Relaxed structures from a DFT study of these cases:
- an O vacancy with added N near the interface of amorphous SiO2 on amorphous InGaZnO4 (model 2)
- an O vacancy near the interface of amorphous SiO2 on amorphous InGaZnO4 (model 2)

They can include metastable forms and reference structures, such as a clean host or a free molecule. Learned potentials proposed many of the starting structures, and made any amorphous part.

A periodic cell (Ga20In20NO149Si35Zn20, charge +4, net moment 1 μB), relaxed in r2SCAN:
245
Lattice="11 0 0 0 11 0 0 0 26.7144" pbc="T T T"
O 4.749 3.158 0.023
O 1.531 6.877 0.108
O 3.502 8.999 0.072
Zn 8.903 1.285 0.246
O 6.97 1.451 0.32
Zn 10.899 3.321 0.561
O 7.21 3.935 0.654
O 6.986 6.973 0.786
O 6.688 9.488 0.856
O 9.467 10.592 0.999
Ga 2.764 10.422 1.082
Zn 5.862 0.197 1.261
O 4.079 0.666 1.328
N 10.609 8.153 1.284
Zn 0.294 6.021 1.391
Zn 2.917 7.63 1.406
Zn 2.811 2.117 1.631
O 4.158 6.183 1.716
O 9.583 2.456 1.793
O 1.022 4.201 1.93
O 9.349 5.654 1.935
O 1.477 0.549 2.018
Zn 10.473 0.734 2.446
O 10.338 8.543 2.444
In 8.125 9.507 2.423
In 5.922 6.641 2.575
O 3.169 9.281 2.64
In 8.008 3.492 2.687
O 1.56 6.844 2.821
O 3.266 3.176 3.125
In 2.92 5.2 3.112
O 6.28 10.502 3.321
O 6.613 2.228 3.536
O 7.6 7.735 3.515
O 7.015 5.186 3.649
O 8.878 10.999 3.597
Ga 8.879 6.141 3.69
Ga 4.524 9.979 3.663
In 0.314 3.494 3.762
Zn 1.855 0.37 3.957
Zn 4.742 2.336 3.999
Ga 0.766 7.974 4.023
O 0.285 1.521 4.241
O 9.414 4.198 4.314
O 3.764 0.515 4.415
O 4.464 6.138 4.426
Ga 7.29 0.786 4.49
O 10.284 6.938 4.672
O 0.741 9.733 4.658
O 1.608 4.629 5.128
O 4.887 8.859 5.125
Zn 10.089 0.099 5.194
Ga 5.878 5.088 5.271
Zn 6.888 8.449 5.34
O 4.677 3.608 5.62
Ga 3.74 7.473 5.588
O 1.852 7.588 5.608
O 8.645 1.352 5.719
O 8.277 9.531 6.117
O 6.145 0.894 6.17
Ga 2.881 3.675 6.166
O 6.587 6.693 6.229
In 0.337 6.12 6.336
In 9.143 3.229 6.39
O 7.173 4.199 6.352
In 4.125 0.374 6.522
O 2.538 1.864 6.487
Ga 1.15 9.463 6.528
O 0.101 10.994 6.915
O 9.598 5.208 7.127
Zn 6.199 2.713 7.225
O 3.994 6.702 7.203
O 2.848 9.792 7.155
Zn 7.827 0.378 7.332
Ga 7.84 5.774 7.271
Ga 0.954 1.504 7.46
O 10.972 3.038 7.45
O 10.956 8.352 7.538
Ga 9.116 8.863 7.595
O 2.823 4.199 7.921
O 8.03 2.278 8.123
Zn 5.646 7.046 8.159
O 8.45 7.314 8.316
O 1.001 6.066 8.382
Ga 2.893 5.996 8.486
O 4.436 0.629 8.599
O 8.381 10.114 8.793
Zn 3.32 2.559 8.864
O 5.42 3.068 8.95
Zn 0.046 4.389 8.873
O 5.527 8.748 8.942
O 6.904 5.544 8.973
In 3.652 9.689 9.137
O 1.69 1.429 9.151
Ga 0.643 7.866 9.338
O 2.55 7.803 9.567
Ga 8.497 2.66 9.835
O 4.207 5.874 9.826
Ga 8.639 6.211 9.86
Ga 5.56 4.589 9.963
O 0.379 9.578 10.149
Zn 9.746 10.631 10.105
O 9.922 1.554 10.169
O 9.305 4.42 10.152
O 10.341 7.054 10.42
In 6.972 9.04 10.369
In 5.208 1.383 10.457
Ga 0.658 1.966 10.545
O 3.745 2.876 10.801
O 0.926 3.827 10.786
O 3.481 10.609 11.024
O 7.263 2.163 11.123
Ga 3.696 7.115 11.208
O 7.851 7.208 11.184
O 6.02 10.676 11.336
O 8.632 9.833 11.585
Ga 2.622 3.962 11.681
O 5.944 4.79 11.735
In 1.576 10.148 11.743
Zn 10.374 4.532 11.938
O 5.302 7.931 11.876
O 0.9 1.121 12.126
O 2.922 5.721 12.25
In 9.58 8.102 12.312
O 2.702 8.31 12.289
In 7.477 0.428 12.586
O 10.813 6.324 12.57
Zn 6.905 3.432 12.699
In 6.673 6.449 12.796
In 4.366 9.695 12.803
Zn 1.476 7.109 13.222
O 0.307 8.982 13.342
O 2.504 3.442 13.422
O 6.099 1.941 13.528
O 8.13 4.764 13.463
O 10.342 3.506 13.634
O 8.986 0.808 13.822
O 2.408 10.495 13.79
In 0.918 2.088 13.948
O 8.21 7.538 13.854
O 5.663 10.561 14.152
In 3.411 5.067 14.316
O 5.235 6.216 14.383
Si 1.117 9.855 14.509
Si 9.151 4.134 14.596
Si 5.576 1.061 14.803
O 0.134 0.081 14.956
Si 9.487 0.036 15.123
O 2.11 6.546 15.071
O 4.092 1.519 15.25
O 8.898 9.551 15.243
O 8.269 3.075 15.43
Si 8.153 8.136 15.374
O 3.995 8.245 15.572
O 9.82 5.116 15.707
Si 5.264 7.237 15.691
O 6.573 8.145 15.737
O 1.613 2.506 15.768
O 1.421 8.952 15.794
O 6.574 1.212 16.072
Si 2.503 7.795 16.089
Si 3.136 2.42 16.185
O 3.86 3.988 16.165
O 9.17 0.826 16.478
Si 7.972 1.907 16.517
O 8.872 7.322 16.541
O 5.044 6.234 16.935
Si 9.399 5.897 17.085
Si 4.643 4.753 17.446
O 3.172 1.961 17.708
O 2.57 7.551 17.66
O 5.94 3.922 17.823
O 8.24 5.118 17.893
O 8.003 2.473 18.014
O 10.598 6.186 18.121
O 0.753 0.781 18.381
Si 7.408 3.881 18.516
O 3.645 4.809 18.68
Si 2.004 1.772 18.809
O 9.867 9.779 19.164
O 1.362 3.184 19.258
Si 2.59 7.912 19.254
Si 10.838 0.055 19.519
O 2.989 9.443 19.564
Si 10.845 6.545 19.697
O 1.139 7.497 19.808
O 2.857 1.085 20
O 3.674 7.015 20.03
O 7.356 3.901 20.118
Si 3.768 5.42 20.19
O 9.89 1.13 20.303
O 9.647 7.427 20.358
O 0.049 5.136 20.491
Si 9.237 8.988 20.475
Si 1.195 3.994 20.648
O 0.905 10.514 20.626
Si 2.506 10.62 20.58
O 7.627 9.063 20.749
O 5.184 5.131 20.843
O 2.576 4.751 21.039
Si 6.497 4.407 21.391
Si 9.33 0.569 21.724
O 7.706 0.535 21.797
O 0.914 2.879 21.792
O 9.713 9.945 21.757
O 5.513 9.915 21.996
Si 7.111 10.012 21.982
O 3.064 10.587 22.078
O 7.357 5.468 22.229
O 6.024 3.171 22.32
O 9.982 1.46 22.913
Si 4.402 10.585 22.95
Si 0.399 2.215 23.15
O 8.839 7.39 23.319
O 5.015 0.997 23.452
O 9.608 4.968 23.483
Si 8.26 5.882 23.481
O 7.562 9.619 23.512
Si 5.427 2.533 23.651
O 1.345 1.157 23.984
O 4.036 3.236 24.181
Si 8.732 8.741 24.175
O 0.423 3.393 24.272
O 4.019 9.778 24.294
O 0.939 5.971 24.41
Si 10.793 4.839 24.533
O 10.148 9.459 24.457
O 3.215 7.267 24.82
O 6.514 2.776 24.864
O 7.505 5.703 24.884
Si 4.052 8.562 25.318
Si 2.141 6.25 25.46
O 5.6 8.126 25.501
Si 1.244 1.204 25.597
Si 3.512 3.407 25.683
O 8.247 8.37 25.737
O 2.815 4.825 25.886
O 10.281 4.832 26.122
O 10.796 1.655 26.213
O 2.393 2.266 26.218
O 1.542 10.705 26.211
In 10.704 9.66 26.335
Si 6.345 2.861 26.473
Si 6.82 8.262 26.508
In 8.348 5.574 26.705

A periodic cell (Ga20In20NO149Si35Zn20, charge +3), relaxed in r2SCAN:
245
Lattice="11 0 0 0 11 0 0 0 26.7144" pbc="T T T"
O 4.688 3.136 0.01
O 3.446 9.004 0.061
O 1.53 6.868 0.17
Zn 8.851 1.212 0.253
O 6.912 1.422 0.289
Zn 10.832 3.285 0.582
O 7.149 3.914 0.659
O 7.027 6.989 0.781
O 6.589 9.471 0.839
O 9.417 10.501 1.006
Ga 2.685 10.418 1.087
Zn 5.778 0.188 1.222
N 10.829 8.115 1.22
O 4.007 0.664 1.294
Zn 2.988 7.603 1.428
Zn 0.289 5.982 1.498
Zn 2.748 2.126 1.624
O 4.225 6.156 1.7
O 9.513 2.384 1.774
O 0.985 4.128 1.923
O 9.302 5.576 1.935
O 1.449 0.581 2.034
O 0.259 8.822 2.138
In 8.036 9.541 2.402
Zn 10.454 0.709 2.456
In 5.968 6.646 2.582
O 3.155 9.271 2.641
In 8.018 3.495 2.696
O 1.661 6.749 2.848
O 3.273 3.156 3.117
In 3.007 5.174 3.147
O 6.254 10.532 3.297
O 7.648 7.751 3.488
O 6.618 2.236 3.551
O 8.879 10.963 3.608
O 7.039 5.189 3.659
Ga 8.909 6.119 3.69
Ga 4.51 9.979 3.67
In 0.36 3.496 3.81
Zn 1.845 0.399 3.985
Zn 4.744 2.323 4.016
Ga 0.888 7.995 3.977
O 0.261 1.521 4.254
O 9.441 4.2 4.312
O 3.761 0.512 4.427
O 4.502 6.151 4.415
Ga 7.293 0.796 4.51
O 10.348 6.977 4.552
O 0.779 9.747 4.67
O 1.635 4.634 5.149
O 4.92 8.855 5.107
Zn 10.08 0.078 5.218
Ga 5.89 5.079 5.274
Zn 6.918 8.448 5.353
O 4.667 3.62 5.602
Ga 3.786 7.472 5.606
O 1.906 7.596 5.586
O 8.655 1.367 5.717
O 8.306 9.548 6.092
O 6.154 0.899 6.183
Ga 2.888 3.68 6.206
O 6.594 6.684 6.178
In 0.342 6.183 6.311
In 9.163 3.247 6.402
O 7.176 4.182 6.35
In 4.129 0.39 6.549
O 2.529 1.865 6.48
Ga 1.166 9.489 6.533
O 0.112 0.012 6.928
O 9.595 5.262 7.041
Ga 7.832 5.784 7.246
O 4.038 6.686 7.209
O 2.869 9.788 7.163
Zn 6.235 2.712 7.269
Zn 7.864 0.402 7.356
Ga 0.954 1.526 7.486
O 10.989 3.075 7.455
O 10.961 8.34 7.475
Ga 9.12 8.864 7.585
O 2.87 4.193 7.957
O 8.069 2.296 8.136
Zn 5.664 7.03 8.227
O 1.033 6.065 8.336
O 8.369 7.342 8.258
Ga 2.918 6.004 8.498
O 4.439 0.632 8.621
O 8.419 10.126 8.779
Zn 3.347 2.553 8.909
Zn 0.086 4.415 8.904
O 5.551 8.762 8.946
O 5.444 3.056 8.982
O 6.917 5.523 8.951
O 1.698 1.467 9.166
In 3.664 9.68 9.161
Ga 0.647 7.882 9.315
O 2.566 7.782 9.566
O 4.25 5.885 9.828
Ga 8.694 6.246 9.812
Ga 8.551 2.685 9.855
Ga 5.596 4.588 9.982
O 9.358 4.441 10.117
O 0.485 9.636 10.06
Zn 9.794 10.596 10.109
O 9.948 1.536 10.167
O 10.306 7.126 10.289
In 7.001 9.01 10.392
In 5.246 1.369 10.49
Ga 0.666 1.979 10.576
O 3.771 2.836 10.841
O 0.962 3.84 10.81
O 3.506 10.585 11.049
O 7.313 2.163 11.133
Ga 3.696 7.106 11.232
O 7.842 7.158 11.163
O 6.066 10.663 11.342
O 8.69 9.775 11.571
Ga 2.656 3.935 11.713
O 5.954 4.765 11.757
In 1.582 10.137 11.755
O 5.303 7.926 11.881
Zn 10.499 4.696 11.985
O 0.937 1.128 12.145
O 2.971 5.691 12.257
In 9.643 7.982 12.292
O 2.692 8.28 12.323
In 7.55 0.398 12.564
Zn 6.937 3.416 12.723
In 6.684 6.441 12.802
In 4.362 9.669 12.835
O 10.765 6.33 12.872
Zn 1.433 7.086 13.265
O 0.307 9.087 13.31
O 6.138 1.894 13.516
O 2.515 3.44 13.459
O 8.098 4.779 13.523
O 10.316 3.474 13.613
O 8.145 7.622 13.83
O 2.45 10.501 13.813
O 9.011 0.765 13.85
In 0.9 2.106 13.967
O 5.665 10.525 14.175
In 3.426 5.083 14.323
O 5.245 6.245 14.403
Si 1.138 9.874 14.506
Si 9.162 4.125 14.596
Si 5.601 1.032 14.797
O 0.17 0.097 15.006
O 2.154 6.53 15.131
Si 9.522 0.016 15.161
O 4.127 1.522 15.254
O 8.946 9.533 15.328
O 8.267 3.058 15.425
Si 8.152 8.138 15.372
O 4.01 8.271 15.612
Si 5.275 7.257 15.714
O 1.632 2.491 15.786
O 9.855 5.035 15.754
O 6.585 8.16 15.799
O 1.421 8.938 15.776
O 6.593 1.184 16.074
Si 2.515 7.803 16.106
Si 3.16 2.415 16.181
O 3.88 3.984 16.171
O 9.191 0.831 16.502
Si 7.981 1.897 16.514
O 8.869 7.26 16.497
O 5.042 6.243 16.953
Si 9.408 5.863 17.082
Si 4.64 4.761 17.449
O 3.189 1.958 17.713
O 2.561 7.592 17.688
O 5.93 3.936 17.86
O 8.254 5.108 17.927
O 7.986 2.466 18.017
O 10.597 6.193 18.123
O 0.756 0.78 18.368
Si 7.406 3.875 18.528
O 3.621 4.823 18.672
Si 2.004 1.776 18.795
O 9.859 9.78 19.132
O 1.348 3.186 19.242
Si 2.568 7.925 19.279
Si 10.819 0.064 19.491
O 2.966 9.45 19.616
Si 10.826 6.551 19.695
O 1.116 7.507 19.832
O 2.835 1.095 20.009
O 7.351 3.886 20.136
O 3.646 7.017 20.055
Si 3.746 5.42 20.184
O 9.852 1.136 20.258
O 9.616 7.435 20.343
Si 9.2 8.997 20.432
O 0.033 5.139 20.492
Si 1.176 3.99 20.634
O 0.865 10.54 20.628
Si 2.466 10.64 20.602
O 7.582 9.084 20.674
O 5.167 5.127 20.827
O 2.559 4.74 21.034
Si 6.473 4.406 21.39
O 7.658 0.553 21.738
Si 9.284 0.583 21.678
O 9.653 9.956 21.719
O 0.892 2.865 21.771
O 5.442 9.973 21.901
Si 7.044 10.035 21.897
O 2.998 10.618 22.113
O 7.315 5.477 22.237
O 5.983 3.176 22.322
O 9.928 1.482 22.867
Si 4.37 10.594 22.935
Si 0.354 2.212 23.127
O 8.799 7.418 23.304
O 7.448 9.612 23.43
O 4.989 0.995 23.461
O 9.566 4.989 23.479
Si 8.223 5.909 23.48
Si 5.382 2.539 23.651
O 1.269 1.143 23.978
Si 8.647 8.794 24.117
O 3.98 3.229 24.173
O 0.391 3.403 24.234
O 4.039 9.746 24.268
O 10.021 9.586 24.39
Si 10.74 4.829 24.539
O 0.861 5.994 24.46
O 3.136 7.276 24.817
O 6.466 2.795 24.862
O 7.478 5.742 24.888
Si 4.007 8.549 25.317
Si 2.087 6.253 25.483
O 5.534 8.052 25.521
Si 1.164 1.183 25.593
Si 3.448 3.392 25.675
O 8.176 8.439 25.687
O 2.767 4.824 25.879
O 10.223 4.781 26.116
O 10.715 1.646 26.191
O 2.32 2.259 26.196
O 1.456 10.692 26.218
In 10.63 9.564 26.27
Si 6.291 2.845 26.473
Si 6.777 8.252 26.49
In 8.313 5.526 26.707

A periodic cell (Ga20In20NO149Si35Zn20, charge +2, net moment 1 μB), relaxed in r2SCAN:
245
Lattice="11 0 0 0 11 0 0 0 26.7144" pbc="T T T"
In 8.335 5.546 0.012
O 1.655 6.934 0.037
O 3.52 9.019 0.023
Zn 8.919 1.285 0.268
O 6.977 1.412 0.256
Zn 10.87 3.342 0.6
O 7.21 3.904 0.62
O 6.999 6.987 0.789
O 6.661 9.51 0.844
Ga 2.776 10.439 1.046
O 9.521 10.607 1.016
N 10.411 7.796 1.095
Zn 5.889 0.251 1.33
O 4.094 0.68 1.265
Zn 0.388 6.061 1.273
Zn 2.978 7.658 1.391
Zn 2.842 2.114 1.625
O 4.128 6.153 1.691
O 9.579 2.466 1.819
O 0.987 4.281 1.943
O 1.511 0.567 2.005
O 9.128 5.431 2.039
O 9.851 8.166 2.274
Zn 10.487 0.744 2.44
In 8.127 9.568 2.373
In 5.898 6.562 2.549
O 3.202 9.3 2.604
In 8.051 3.597 2.803
O 1.586 6.911 2.784
O 3.265 3.186 3.109
In 2.89 5.212 3.128
O 6.276 10.501 3.317
Ga 9.043 6.665 3.377
O 6.639 2.181 3.494
O 7.496 7.759 3.511
O 6.704 5.026 3.618
O 8.882 10.999 3.614
Ga 4.529 9.979 3.674
In 0.284 3.483 3.761
Zn 1.886 0.393 3.945
Zn 4.783 2.378 3.973
Ga 0.859 7.991 4.038
O 0.312 1.497 4.222
O 3.78 0.526 4.409
O 9.435 4.003 4.448
Ga 7.301 0.782 4.507
O 4.348 6.151 4.457
O 10.342 6.995 4.645
O 0.763 9.741 4.622
O 1.583 4.628 5.13
Zn 10.101 0.129 5.185
O 4.855 8.879 5.153
Ga 5.802 5.057 5.257
Zn 6.832 8.423 5.362
O 4.627 3.579 5.622
Ga 3.727 7.479 5.632
O 1.843 7.595 5.642
O 8.63 1.299 5.775
O 8.228 9.502 6.096
O 6.128 0.897 6.193
Ga 2.843 3.659 6.173
O 6.506 6.657 6.203
O 7.132 4.169 6.348
In 0.296 6.1 6.329
In 9.13 3.206 6.417
In 4.108 0.381 6.527
O 2.501 1.848 6.487
Ga 1.13 9.459 6.525
O 0.098 10.994 6.904
O 9.568 5.224 7.165
Ga 7.788 5.745 7.221
O 2.825 9.796 7.161
Zn 6.193 2.705 7.264
O 3.983 6.747 7.259
Zn 7.805 0.368 7.358
Ga 0.935 1.501 7.489
O 10.958 3.039 7.489
O 10.914 8.34 7.497
Ga 9.072 8.841 7.57
O 2.841 4.187 7.927
O 8.022 2.28 8.157
Zn 5.671 7.051 8.172
O 8.296 7.33 8.243
O 1.004 6.055 8.352
Ga 2.886 5.984 8.505
O 4.411 0.616 8.612
O 8.384 10.105 8.786
Zn 3.311 2.553 8.892
Zn 0.006 4.417 8.896
O 5.405 3.046 8.99
O 6.879 5.509 8.959
O 5.516 8.75 8.965
In 3.63 9.668 9.144
O 1.674 1.438 9.174
Ga 0.609 7.87 9.31
O 2.528 7.784 9.593
Ga 8.64 6.233 9.789
Ga 8.519 2.676 9.86
O 4.178 5.84 9.861
Ga 5.561 4.586 9.98
O 0.443 9.617 10.084
Zn 9.768 10.594 10.095
O 9.917 1.53 10.192
O 9.313 4.432 10.153
O 10.258 7.109 10.273
In 6.983 9.015 10.379
In 5.205 1.354 10.475
Ga 0.643 1.979 10.573
O 3.718 2.81 10.838
O 0.934 3.838 10.817
O 3.488 10.576 11.042
O 7.282 2.155 11.14
Ga 3.658 7.109 11.227
O 7.814 7.16 11.155
O 6.042 10.66 11.352
O 8.668 9.775 11.573
Ga 2.632 3.941 11.704
O 5.923 4.759 11.762
In 1.565 10.136 11.75
O 5.273 7.914 11.888
Zn 10.461 4.698 11.97
O 0.919 1.126 12.143
O 2.929 5.697 12.27
In 9.627 7.979 12.266
O 2.673 8.286 12.34
In 7.543 0.407 12.549
Zn 6.92 3.416 12.717
In 6.665 6.441 12.789
In 4.354 9.672 12.825
O 10.743 6.33 12.865
Zn 1.412 7.08 13.259
O 0.289 9.087 13.316
O 6.143 1.893 13.531
O 2.523 3.433 13.456
O 8.09 4.774 13.523
O 10.314 3.474 13.615
O 8.998 0.771 13.849
O 8.137 7.614 13.823
O 2.437 10.514 13.811
In 0.904 2.107 13.959
O 5.647 10.521 14.186
In 3.423 5.085 14.31
O 5.249 6.232 14.408
Si 1.129 9.877 14.5
Si 9.16 4.124 14.593
Si 5.599 1.028 14.802
O 0.162 0.098 15.008
O 2.15 6.529 15.128
Si 9.514 0.019 15.153
O 4.126 1.529 15.253
O 8.935 9.536 15.319
O 8.268 3.062 15.432
Si 8.156 8.134 15.361
O 4.016 8.267 15.597
O 9.862 5.036 15.749
Si 5.28 7.252 15.71
O 1.631 2.497 15.783
O 6.593 8.149 15.806
O 1.427 8.943 15.772
O 6.587 1.185 16.085
Si 2.521 7.804 16.09
Si 3.16 2.426 16.173
O 3.881 3.995 16.169
O 9.186 0.827 16.5
Si 7.98 1.898 16.515
O 8.895 7.27 16.486
O 5.05 6.248 16.957
Si 9.424 5.871 17.075
Si 4.652 4.763 17.446
O 3.204 1.975 17.705
O 2.58 7.587 17.672
O 5.946 3.936 17.846
O 8.26 5.12 17.91
O 7.999 2.471 18.018
O 10.606 6.194 18.129
O 0.785 0.79 18.377
Si 7.422 3.885 18.518
O 3.653 4.821 18.685
Si 2.034 1.787 18.798
O 9.904 9.783 19.166
O 1.386 3.192 19.263
Si 2.603 7.929 19.258
Si 10.864 0.069 19.511
O 3.007 9.457 19.576
Si 10.865 6.552 19.698
O 1.154 7.511 19.817
O 2.885 1.101 19.994
O 3.682 7.03 20.039
O 7.382 3.917 20.125
Si 3.79 5.435 20.19
O 9.908 1.146 20.282
O 9.675 7.437 20.373
O 0.083 5.145 20.497
Si 9.27 9 20.48
O 0.927 10.541 20.629
Si 2.527 10.642 20.581
Si 1.225 3.998 20.657
O 7.659 9.069 20.741
O 5.218 5.17 20.831
O 2.61 4.753 21.047
Si 6.526 4.442 21.392
Si 9.342 0.595 21.705
O 7.717 0.552 21.752
O 0.942 2.88 21.797
O 9.735 9.974 21.753
O 5.534 9.913 21.954
Si 7.133 10.027 21.965
O 3.088 10.61 22.075
O 7.386 5.502 22.233
O 6.031 3.206 22.307
O 9.972 1.507 22.887
Si 4.441 10.593 22.926
Si 0.399 2.235 23.16
O 8.849 7.449 23.329
O 5.076 1 23.398
O 9.635 5.029 23.487
Si 8.283 5.935 23.492
O 7.578 9.666 23.499
Si 5.445 2.542 23.632
O 1.31 1.159 23.997
O 4.029 3.195 24.15
Si 8.748 8.802 24.198
O 0.424 3.427 24.257
O 4.072 9.791 24.268
O 0.976 5.993 24.388
Si 10.817 4.878 24.542
O 10.14 9.531 24.524
O 3.281 7.271 24.728
O 6.527 2.789 24.834
O 7.529 5.736 24.887
Si 4.084 8.567 25.286
Si 2.216 6.265 25.402
O 5.621 8.111 25.488
Si 1.202 1.183 25.618
Si 3.51 3.376 25.658
O 8.232 8.409 25.734
O 2.85 4.82 25.824
O 10.309 4.88 26.132
O 10.783 1.716 26.213
O 2.382 2.254 26.198
O 1.491 10.687 26.226
In 10.717 9.461 26.443
Si 6.36 2.84 26.452
Si 6.82 8.278 26.516
O 4.753 3.129 26.697

A periodic cell (Ga20In20NO149Si35Zn20, charge +4, net moment 1 μB), relaxed in r2SCAN:
245
Lattice="11 0 0 0 11 0 0 0 26.7144" pbc="T T T"
In 8.33 5.613 0.015
O 4.679 3.456 0.053
O 3.496 9.015 0.141
O 1.348 6.938 0.199
O 6.584 1.503 0.383
Zn 10.658 3.094 0.433
Zn 8.368 1.079 0.558
O 7.207 3.952 0.694
O 6.968 7.039 0.813
O 6.56 9.553 0.767
O 9.348 10.522 0.969
N 0.504 8.809 1.083
Ga 2.657 10.436 1.069
Zn 5.573 0.149 1.298
O 3.847 0.784 1.384
Zn 0.355 5.736 1.419
Zn 2.937 7.604 1.456
Zn 2.51 2.232 1.598
O 9.364 2.302 1.694
O 0.89 3.847 1.789
O 4.164 6.157 1.767
O 9.423 5.805 1.875
O 10.782 8.449 1.919
O 1.277 0.444 1.962
In 7.963 9.47 2.376
Zn 10.354 0.727 2.507
In 5.943 6.638 2.604
In 7.954 3.446 2.742
O 3.101 9.265 2.686
O 1.582 6.678 2.83
O 3.084 3.161 3.179
In 3.051 5.21 3.305
O 6.18 10.495 3.269
O 6.521 2.198 3.546
O 7.633 7.731 3.509
O 7.059 5.178 3.636
O 8.79 10.921 3.57
Ga 8.947 6.101 3.665
Ga 4.462 9.936 3.727
In 0.441 3.439 3.811
Zn 1.787 0.279 3.911
Zn 4.619 2.29 3.974
Ga 0.899 7.87 4.056
O 0.232 1.456 4.226
O 9.472 4.162 4.198
O 3.688 0.478 4.436
Ga 7.219 0.77 4.511
O 4.543 6.217 4.452
O 10.34 6.935 4.615
O 0.717 9.64 4.622
O 1.625 4.633 5.17
O 4.943 8.886 5.191
Zn 9.997 10.969 5.221
Ga 5.903 5.066 5.282
Zn 6.956 8.411 5.388
O 4.62 3.653 5.513
O 1.937 7.538 5.616
O 8.63 1.341 5.671
Ga 3.825 7.507 5.707
O 8.372 9.521 6.086
O 6.141 0.852 6.183
Ga 2.889 3.67 6.233
O 6.623 6.644 6.165
O 7.167 4.122 6.329
In 9.173 3.198 6.39
In 0.32 6.145 6.38
O 2.546 1.857 6.505
Ga 1.158 9.45 6.526
In 4.112 0.351 6.556
O 0.133 10.989 6.871
O 9.566 5.2 7.004
O 2.868 9.725 7.148
Zn 6.269 2.656 7.278
Ga 7.814 5.73 7.263
O 4.069 6.638 7.252
Zn 7.881 0.363 7.361
O 0.005 3.05 7.435
Ga 0.96 1.495 7.485
O 10.972 8.3 7.48
Ga 9.127 8.813 7.611
O 2.876 4.176 7.98
O 8.098 2.249 8.124
O 8.382 7.28 8.257
O 1.025 6.022 8.375
Zn 5.653 6.954 8.359
Ga 2.917 5.983 8.533
O 4.425 0.587 8.622
O 8.43 10.089 8.776
Zn 3.351 2.515 8.907
Zn 0.108 4.351 8.938
O 5.45 3 8.957
O 6.911 5.457 8.963
O 5.559 8.733 8.956
O 1.694 1.449 9.17
In 3.668 9.643 9.177
Ga 0.655 7.865 9.341
O 2.57 7.75 9.569
O 4.274 5.866 9.846
Ga 8.702 6.207 9.826
Ga 8.551 2.651 9.858
Ga 5.568 4.504 10.015
O 9.371 4.405 10.109
O 0.5 9.629 10.052
Zn 9.787 10.562 10.131
O 9.951 1.503 10.16
O 10.297 7.125 10.294
In 6.984 8.974 10.434
In 5.236 1.329 10.5
Ga 0.662 1.944 10.592
O 3.831 2.89 10.819
O 0.968 3.806 10.82
O 7.305 2.139 11.125
O 3.517 10.572 11.059
O 7.842 7.122 11.164
Ga 3.718 7.077 11.266
O 6.067 10.641 11.353
O 8.683 9.748 11.581
Ga 2.661 3.911 11.723
O 5.97 4.735 11.771
In 1.589 10.12 11.76
O 5.319 7.914 11.894
Zn 10.509 4.661 12.016
O 0.956 1.111 12.159
O 2.973 5.666 12.268
In 9.651 7.961 12.302
O 2.701 8.26 12.326
In 7.536 0.367 12.593
Zn 6.968 3.393 12.732
In 6.704 6.406 12.814
O 10.782 6.311 12.863
In 4.357 9.646 12.873
Zn 1.447 7.058 13.278
O 0.309 9.08 13.295
O 6.144 1.891 13.524
O 2.543 3.402 13.46
O 8.137 4.756 13.514
O 10.347 3.451 13.638
O 8.155 7.606 13.825
O 2.456 10.482 13.82
O 9.014 0.76 13.852
In 0.929 2.08 13.996
O 5.693 10.525 14.17
In 3.441 5.051 14.337
O 5.252 6.23 14.389
Si 1.135 9.857 14.503
Si 9.191 4.117 14.611
Si 5.617 1.029 14.81
O 0.177 0.088 15.003
O 2.164 6.5 15.135
Si 9.526 0.011 15.163
O 4.14 1.498 15.27
O 8.959 9.522 15.319
Si 8.144 8.139 15.363
O 8.293 3.065 15.453
O 4.001 8.27 15.552
O 9.882 5.056 15.744
Si 5.274 7.265 15.683
O 1.668 2.496 15.806
O 6.568 8.19 15.753
O 1.403 8.904 15.761
O 6.612 1.185 16.081
Si 2.521 7.791 16.09
Si 3.194 2.407 16.205
O 3.927 3.971 16.176
O 9.205 0.824 16.507
Si 7.999 1.895 16.533
O 8.812 7.244 16.498
O 5.053 6.264 16.931
Si 9.436 5.88 17.076
Si 4.68 4.779 17.443
O 3.231 1.958 17.739
O 2.604 7.619 17.672
O 5.985 3.982 17.857
O 7.996 2.452 18.039
O 8.347 5.084 17.965
O 10.637 6.291 18.074
O 0.779 0.826 18.387
Si 7.451 3.878 18.544
O 3.656 4.85 18.66
Si 2.033 1.814 18.813
O 9.858 9.85 19.144
O 1.386 3.243 19.209
Si 2.609 7.975 19.258
Si 10.849 0.104 19.511
O 3.015 9.502 19.584
Si 10.85 6.634 19.652
O 1.149 7.576 19.809
O 3.688 7.065 20.031
O 2.837 1.145 20.055
O 7.373 3.9 20.152
Si 3.771 5.468 20.163
O 9.913 1.178 20.318
O 9.632 7.493 20.316
O 0.039 5.212 20.429
Si 9.22 9.051 20.443
Si 1.188 4.079 20.576
O 0.902 10.54 20.623
Si 2.502 10.66 20.601
O 7.608 9.16 20.724
O 5.175 5.14 20.823
O 2.563 4.822 21.007
Si 6.483 4.429 21.388
Si 9.377 0.598 21.738
O 0.871 2.98 21.723
O 9.714 9.969 21.744
O 7.756 0.605 21.862
O 5.515 10.1 22.003
Si 7.115 10.095 21.977
O 3.038 10.583 22.112
O 7.292 5.516 22.248
O 6.015 3.207 22.344
O 10.083 1.445 22.935
Si 4.378 10.683 22.978
Si 0.458 2.29 23.085
O 8.836 7.367 23.35
O 4.862 1.135 23.512
O 9.507 4.9 23.496
Si 8.204 5.881 23.503
O 7.527 9.604 23.487
Si 5.366 2.648 23.68
O 1.541 1.304 23.842
O 0.455 3.446 24.239
O 4.027 3.469 24.187
Si 8.688 8.731 24.175
O 4.088 9.858 24.343
O 10.105 9.445 24.425
Si 10.703 4.824 24.538
O 0.731 6.074 24.463
O 2.957 7.475 24.822
O 6.44 2.847 24.917
O 7.458 5.727 24.919
Si 3.974 8.626 25.339
Si 1.457 1.312 25.449
Si 1.943 6.412 25.468
O 5.468 8.017 25.521
Si 3.479 3.652 25.677
O 8.145 8.396 25.712
O 2.711 5.034 25.876
O 10.917 1.503 26.032
O 1.756 10.813 26.04
O 10.198 4.723 26.122
In 10.659 10.311 26.085
O 2.418 2.448 26.164
Si 6.221 2.989 26.514
Si 6.723 8.271 26.471
